Relaxed structures: P63mc MoN(10-10) on R-3m NaHoS2(10-14)

2 cells of MoN(10-10) on 2 of NaHoS2(10-14), with [1-21-3] along [1-210]; the film is strained by −0.5% and −2.6% in the plane and +2.2% along its normal. The learned potential PET-MAD placed the film on the substrate, for up to three pairs of terminations. DFT then relaxed up to 6 Å on each side of the interface, with the rest of the substrate held and the rest of the film rigid, and the same atoms of each slab alone.

The interface (14 Ho, 48 Mo, 48 N, 14 Na and 28 S atoms), relaxed in r2SCAN+rVV10:
152
Lattice="7.8649 0 0 0 7.9703 0 0 0 46.08" pbc="T T F"
S 1.969 6.377 6.545
S 5.901 6.377 6.545
Na 0.003 4.295 6.673
Na 3.935 4.295 6.673
Ho 0.002 0.184 6.837
Ho 3.934 0.184 6.837
S 1.967 2.114 6.752
S 5.899 2.114 6.752
S 0 0.345 9.482
S 3.933 0.345 9.482
Ho 1.966 2.267 9.484
Ho 5.899 2.267 9.484
Na 1.965 6.213 9.473
Na 5.897 6.213 9.473
S 3.931 4.143 9.574
S 7.864 4.143 9.574
S 1.966 2.31 12.248
S 5.899 2.31 12.248
Na 0 0.209 12.323
Na 3.932 0.209 12.323
Ho 0 4.194 12.323
Ho 3.932 4.194 12.323
S 1.966 6.079 12.398
S 5.899 6.079 12.398
S 0 4.25 15.046
S 3.932 4.25 15.046
Na 1.966 2.15 15.121
Na 5.899 2.15 15.121
Ho 1.966 6.135 15.121
Ho 5.899 6.135 15.121
S 0 0.049 15.197
S 3.933 0.049 15.197
S 1.966 6.191 17.845
S 5.899 6.191 17.845
Ho 0 0.105 17.92
Ho 3.932 0.105 17.92
Na 0 4.09 17.92
Na 3.932 4.09 17.92
S 1.966 1.989 17.995
S 5.899 1.989 17.995
S 0.06 0.116 20.602
S 3.868 0.173 20.629
Ho 5.921 2.001 20.704
Na 2.017 5.957 20.675
Na 5.819 6.06 20.743
Ho 1.916 2.095 20.754
S 7.818 3.977 20.819
S 3.972 3.845 20.892
S 6.125 1.76 23.258
Na 0.251 7.778 23.339
Na 3.63 0.078 23.375
S 2.191 5.504 23.44
Ho 4.112 3.643 23.648
Ho 7.644 4.178 23.593
S 1.712 2.199 23.728
S 5.537 6.18 24.047
N 6.045 3.534 25.417
N 4.189 1.452 25.537
N 2.109 7.503 25.49
N 0.262 5.296 25.591
Mo 2.336 5.505 25.987
Mo 6.173 1.589 26.148
Mo 4.094 7.321 26.229
Mo 2.313 1.389 26.394
Mo 0.149 3.32 26.379
Mo 6.208 5.388 26.381
Mo 4.168 3.384 26.512
Mo 0.302 7.296 26.455
N 0.25 1.331 27.001
N 2.172 3.434 27.03
N 6.12 7.433 27
N 4.164 5.39 27.078
N 3.255 0.332 27.919
N 1.34 6.264 27.926
N 5.289 2.263 27.96
N 7.164 4.318 27.957
Mo 7.154 6.354 28.639
Mo 1.242 0.352 28.652
Mo 3.227 2.366 28.677
Mo 5.171 4.345 28.699
Mo 5.179 0.326 28.835
Mo 7.185 2.374 28.874
Mo 1.229 4.307 28.854
Mo 3.26 6.381 28.868
N 7.208 0.306 29.638
N 1.345 2.273 29.644
N 3.259 4.31 29.645
N 5.278 6.269 29.645
N 4.142 1.412 30.398
N 6.123 3.397 30.443
N 0.207 5.408 30.399
N 2.184 7.396 30.442
Mo 6.13 1.356 31.14
Mo 0.299 3.373 31.146
Mo 2.197 5.341 31.14
Mo 4.232 7.358 31.146
Mo 2.266 1.381 31.433
Mo 4.165 3.349 31.441
Mo 6.199 5.366 31.433
Mo 0.232 7.334 31.441
N 0.207 1.429 32.154
N 2.171 3.419 32.189
N 4.14 5.414 32.154
N 6.104 7.404 32.189
N 3.353 0.257 32.942
N 5.252 2.293 32.938
N 7.286 4.242 32.942
N 1.319 6.279 32.938
Mo 1.335 0.383 33.673
Mo 3.221 2.286 33.695
Mo 5.267 4.369 33.673
Mo 7.153 6.271 33.695
Mo 5.268 0.383 33.979
Mo 7.153 2.287 33.956
Mo 1.336 4.368 33.979
Mo 3.221 6.272 33.956
N 7.264 0.272 34.715
N 1.306 2.316 34.711
N 3.332 4.257 34.715
N 5.239 6.301 34.711
N 4.171 1.405 35.487
N 6.136 3.406 35.473
N 0.239 5.39 35.487
N 2.204 7.391 35.473
Mo 6.187 1.38 36.29
Mo 0.259 3.359 36.309
Mo 2.254 5.365 36.29
Mo 4.191 7.344 36.309
Mo 2.278 1.337 36.441
Mo 6.21 5.323 36.441
Mo 4.248 3.322 36.45
Mo 0.316 7.308 36.45
N 0.277 1.37 37.171
N 2.239 3.365 37.168
N 4.209 5.355 37.171
N 6.172 7.35 37.168
N 3.237 0.368 38.158
N 5.242 2.322 38.17
N 7.17 4.353 38.158
N 1.31 6.308 38.17
Mo 1.217 0.366 38.723
Mo 7.294 2.313 38.746
Mo 3.235 2.405 38.719
Mo 5.15 4.351 38.723
Mo 3.362 6.298 38.746
Mo 7.167 6.39 38.719
Mo 5.246 0.227 38.751
Mo 1.313 4.212 38.751
N 7.138 0.393 39.492
N 1.296 2.334 39.516
N 3.206 4.378 39.492
N 5.229 6.319 39.516

The strained slab of P63mc MoN(10-10) alone (48 Mo and 48 N atoms), relaxed in r2SCAN+rVV10:
96
Lattice="7.8649 0 0 0 7.9703 0 0 0 28" pbc="T T F"
N 4.05 1.56 7.042
N 5.95 3.621 6.985
N 0.117 5.545 7.042
N 2.018 7.606 6.985
Mo 6.019 1.716 7.747
Mo 2.087 5.701 7.747
Mo 7.837 3.545 7.773
Mo 3.904 7.53 7.773
Mo 2.131 1.557 7.864
Mo 4.054 3.511 7.865
Mo 6.064 5.543 7.864
Mo 0.121 7.496 7.865
N 2.035 3.6 8.38
N 5.967 7.586 8.38
N 0.117 1.553 8.503
N 4.049 5.538 8.503
N 3.089 0.539 9.415
N 5.064 2.531 9.409
N 7.021 4.524 9.415
N 1.131 6.516 9.409
Mo 1.09 0.569 10.123
Mo 3.048 2.572 10.105
Mo 5.022 4.554 10.123
Mo 6.981 6.557 10.105
Mo 5.053 0.567 10.225
Mo 1.12 4.552 10.225
Mo 7.001 2.543 10.265
Mo 3.069 6.529 10.265
N 7.055 0.503 11.095
N 1.172 2.493 11.089
N 3.122 4.488 11.095
N 5.105 6.478 11.089
N 3.982 1.621 11.835
N 0.05 5.606 11.835
N 5.965 3.598 11.897
N 2.033 7.583 11.897
Mo 5.973 1.552 12.582
Mo 0.143 3.569 12.588
Mo 2.041 5.537 12.582
Mo 4.075 7.554 12.588
Mo 2.109 1.577 12.875
Mo 4.008 3.546 12.883
Mo 6.042 5.562 12.875
Mo 0.076 7.531 12.883
N 0.05 1.625 13.596
N 2.014 3.615 13.631
N 3.983 5.61 13.596
N 5.947 7.6 13.631
N 3.197 0.454 14.384
N 5.095 2.49 14.381
N 7.129 4.439 14.384
N 1.163 6.475 14.381
Mo 1.178 0.58 15.116
Mo 3.064 2.482 15.138
Mo 5.11 4.565 15.116
Mo 6.996 6.467 15.138
Mo 5.111 0.579 15.421
Mo 6.996 2.483 15.398
Mo 1.179 4.564 15.421
Mo 3.064 6.469 15.398
N 7.107 0.468 16.157
N 1.149 2.513 16.154
N 3.175 4.453 16.157
N 5.082 6.498 16.154
N 4.014 1.601 16.93
N 5.98 3.603 16.915
N 0.082 5.586 16.93
N 2.047 7.588 16.915
Mo 6.03 1.576 17.732
Mo 2.098 5.561 17.732
Mo 0.102 3.555 17.752
Mo 4.035 7.54 17.752
Mo 2.121 1.534 17.883
Mo 4.092 3.519 17.892
Mo 6.053 5.519 17.883
Mo 0.159 7.504 17.892
N 0.12 1.566 18.613
N 2.083 3.562 18.611
N 4.053 5.551 18.613
N 6.015 7.547 18.611
N 3.08 0.564 19.601
N 5.086 2.519 19.613
N 7.013 4.549 19.601
N 1.153 6.504 19.613
Mo 5.089 0.423 20.193
Mo 1.06 0.562 20.165
Mo 7.137 2.51 20.189
Mo 3.078 2.601 20.161
Mo 1.157 4.408 20.193
Mo 4.993 4.548 20.165
Mo 3.205 6.495 20.189
Mo 7.01 6.586 20.161
N 6.982 0.589 20.934
N 3.049 4.574 20.934
N 1.14 2.53 20.959
N 5.072 6.516 20.959

The interface (14 Ho, 48 Mo, 48 N, 14 Na and 28 S atoms), relaxed in r2SCAN+rVV10:
152
Lattice="7.8649 0 0 0 7.9703 0 0 0 46.08" pbc="T T F"
S 1.969 6.377 6.538
S 5.901 6.377 6.538
S 1.967 2.114 6.745
S 5.899 2.114 6.745
Na 0.003 4.295 6.665
Na 3.935 4.295 6.665
Ho 0.002 0.184 6.83
Ho 3.934 0.184 6.83
S 0 0.345 9.475
S 3.933 0.345 9.475
Ho 1.966 2.267 9.476
Ho 5.899 2.267 9.476
Na 1.965 6.213 9.466
Na 5.897 6.213 9.466
S 3.931 4.143 9.567
S 7.864 4.143 9.567
S 1.966 2.31 12.24
S 5.899 2.31 12.24
Na 0 0.209 12.315
Na 3.932 0.209 12.315
Ho 0 4.194 12.315
Ho 3.932 4.194 12.315
S 1.966 6.079 12.391
S 5.899 6.079 12.391
S 0 4.25 15.039
S 3.932 4.25 15.039
Na 1.966 2.15 15.114
Na 5.899 2.15 15.114
Ho 1.966 6.135 15.114
Ho 5.899 6.135 15.114
S 0 0.049 15.189
S 3.933 0.049 15.189
S 1.966 6.191 17.838
S 5.899 6.191 17.838
Ho 0 0.105 17.913
Ho 3.932 0.105 17.913
Na 0 4.09 17.913
Na 3.932 4.09 17.913
S 1.966 1.989 17.988
S 5.899 1.989 17.988
S 0.054 0.118 20.605
S 3.907 0.179 20.621
Na 2.06 5.963 20.626
Ho 5.955 2.001 20.725
Ho 1.942 2.096 20.733
Na 5.854 6.025 20.665
S 7.85 4 20.832
S 3.98 3.845 20.853
Na 3.841 0.018 23.365
S 1.736 2.195 23.384
S 5.637 5.988 23.383
Na 0.182 7.752 23.389
S 6.197 1.839 23.463
Ho 4.19 3.564 23.613
Ho 7.743 4.233 23.607
S 2.363 5.413 24.265
N 3.62 2.076 25.497
N 7.543 5.944 25.495
N 1.436 0.153 25.64
N 5.444 4.076 25.574
Mo 1.626 2.225 26.08
Mo 5.612 6.161 26.148
Mo 3.391 4.04 26.376
Mo 7.377 7.953 26.373
Mo 3.379 0.148 26.474
Mo 5.422 2.198 26.468
Mo 7.364 4.087 26.544
Mo 1.507 6.168 26.455
N 7.458 2.052 27.044
N 5.395 0.12 27.053
N 1.467 4.109 27.134
N 3.541 6.092 27.075
N 2.359 1.251 27.951
N 4.407 3.139 27.997
N 6.286 5.229 27.99
N 0.45 7.139 28.02
Mo 4.385 1.107 28.693
Mo 6.414 3.151 28.725
Mo 0.457 5.105 28.741
Mo 2.487 7.149 28.698
Mo 0.439 1.106 28.888
Mo 2.48 3.178 28.916
Mo 4.384 5.112 28.89
Mo 6.402 7.158 28.908
N 6.291 1.231 29.682
N 0.444 3.183 29.702
N 2.369 5.22 29.682
N 4.361 7.173 29.7
N 1.547 0.086 30.466
N 3.469 2.103 30.46
N 5.48 4.062 30.463
N 7.386 6.103 30.477
Mo 7.412 0.189 31.184
Mo 1.433 2.091 31.206
Mo 3.48 4.174 31.184
Mo 5.366 6.076 31.206
Mo 3.481 0.188 31.49
Mo 5.366 2.093 31.467
Mo 7.413 4.173 31.49
Mo 1.433 6.078 31.467
N 5.496 0.062 32.218
N 7.395 2.097 32.223
N 1.564 4.047 32.218
N 3.462 6.083 32.223
N 2.351 1.236 33.01
N 4.316 3.225 32.976
N 6.284 5.221 33.01
N 0.384 7.21 32.976
Mo 4.411 1.186 33.73
Mo 6.309 3.154 33.724
Mo 0.479 5.171 33.73
Mo 2.376 7.139 33.724
Mo 0.411 1.162 34.025
Mo 2.445 3.179 34.017
Mo 4.344 5.147 34.025
Mo 6.378 7.164 34.017
N 0.408 3.199 34.748
N 4.34 7.184 34.748
N 6.294 1.224 34.781
N 2.362 5.209 34.781
N 1.483 0.12 35.524
N 3.489 2.081 35.529
N 5.415 4.105 35.524
N 7.421 6.066 35.529
Mo 7.338 0.111 36.348
Mo 1.495 2.158 36.344
Mo 3.405 4.096 36.348
Mo 5.427 6.143 36.344
Mo 3.369 0.148 36.488
Mo 5.386 2.203 36.498
Mo 7.301 4.133 36.488
Mo 1.454 6.188 36.498
N 5.378 0.157 37.21
N 7.384 2.117 37.223
N 1.446 4.142 37.21
N 3.451 6.102 37.223
N 2.44 1.152 38.201
N 4.373 3.18 38.239
N 6.372 5.137 38.201
N 0.44 7.165 38.239
Mo 4.458 1.138 38.766
Mo 0.436 1.281 38.811
Mo 6.386 3.094 38.771
Mo 2.324 3.183 38.785
Mo 0.526 5.123 38.766
Mo 4.368 5.266 38.811
Mo 2.454 7.08 38.771
Mo 6.257 7.168 38.785
N 6.405 1.124 39.54
N 2.473 5.109 39.54
N 0.454 3.17 39.566
N 4.387 7.155 39.566

The strained slab of P63mc MoN(10-10) alone (48 Mo and 48 N atoms), relaxed in r2SCAN+rVV10:
96
Lattice="7.8649 0 0 0 7.9703 0 0 0 28" pbc="T T F"
N 1.51 0.129 7.043
N 3.548 2.051 6.988
N 5.442 4.114 7.043
N 7.481 6.036 6.988
Mo 1.662 2.133 7.758
Mo 3.47 3.949 7.763
Mo 5.595 6.118 7.758
Mo 7.402 7.934 7.763
Mo 3.424 0.117 7.861
Mo 5.447 2.163 7.866
Mo 7.357 4.102 7.861
Mo 1.515 6.148 7.866
N 7.467 2.064 8.402
N 3.535 6.049 8.402
N 5.439 0.136 8.502
N 1.506 4.121 8.502
N 2.474 1.149 9.404
N 4.441 3.146 9.419
N 6.407 5.134 9.404
N 0.508 7.131 9.419
Mo 4.472 1.117 10.123
Mo 6.45 3.098 10.109
Mo 0.539 5.102 10.123
Mo 2.518 7.083 10.109
Mo 0.537 1.144 10.236
Mo 4.47 5.129 10.236
Mo 2.483 3.109 10.264
Mo 6.415 7.094 10.264
N 6.368 1.184 11.084
N 0.471 3.184 11.103
N 2.435 5.169 11.084
N 4.404 7.169 11.103
N 1.599 0.049 11.858
N 3.508 2.089 11.875
N 5.532 4.034 11.858
N 7.441 6.074 11.875
Mo 7.459 0.164 12.58
Mo 1.48 2.067 12.602
Mo 3.527 4.149 12.58
Mo 5.412 6.052 12.602
Mo 3.527 0.164 12.885
Mo 5.413 2.068 12.862
Mo 7.46 4.149 12.885
Mo 1.48 6.053 12.862
N 5.543 0.038 13.613
N 7.442 2.073 13.619
N 1.611 4.023 13.613
N 3.509 6.058 13.619
N 2.398 1.212 14.405
N 4.363 3.201 14.371
N 6.331 5.197 14.405
N 0.43 7.186 14.371
Mo 4.458 1.161 15.126
Mo 6.356 3.129 15.119
Mo 0.525 5.147 15.126
Mo 2.423 7.114 15.119
Mo 0.458 1.138 15.42
Mo 2.492 3.155 15.413
Mo 4.391 5.123 15.42
Mo 6.424 7.14 15.413
N 0.454 3.174 16.144
N 4.387 7.159 16.144
N 6.341 1.199 16.177
N 2.409 5.184 16.177
N 1.53 0.096 16.92
N 3.536 2.057 16.925
N 5.462 4.081 16.92
N 7.468 6.042 16.925
Mo 7.384 0.087 17.743
Mo 1.542 2.134 17.74
Mo 3.452 4.072 17.743
Mo 5.474 6.119 17.74
Mo 3.416 0.124 17.884
Mo 5.433 2.178 17.894
Mo 7.348 4.109 17.884
Mo 1.501 6.163 17.894
N 5.425 0.132 18.605
N 7.43 2.092 18.619
N 1.493 4.117 18.605
N 3.498 6.077 18.619
N 2.486 1.127 19.596
N 4.419 3.156 19.634
N 6.419 5.113 19.596
N 0.487 7.141 19.634
Mo 4.505 1.113 20.162
Mo 0.483 1.257 20.207
Mo 6.433 3.07 20.167
Mo 2.371 3.158 20.181
Mo 0.573 5.099 20.162
Mo 4.415 5.242 20.207
Mo 2.5 7.055 20.167
Mo 6.303 7.144 20.181
N 6.452 1.099 20.936
N 2.519 5.084 20.936
N 0.501 3.146 20.961
N 4.434 7.131 20.961
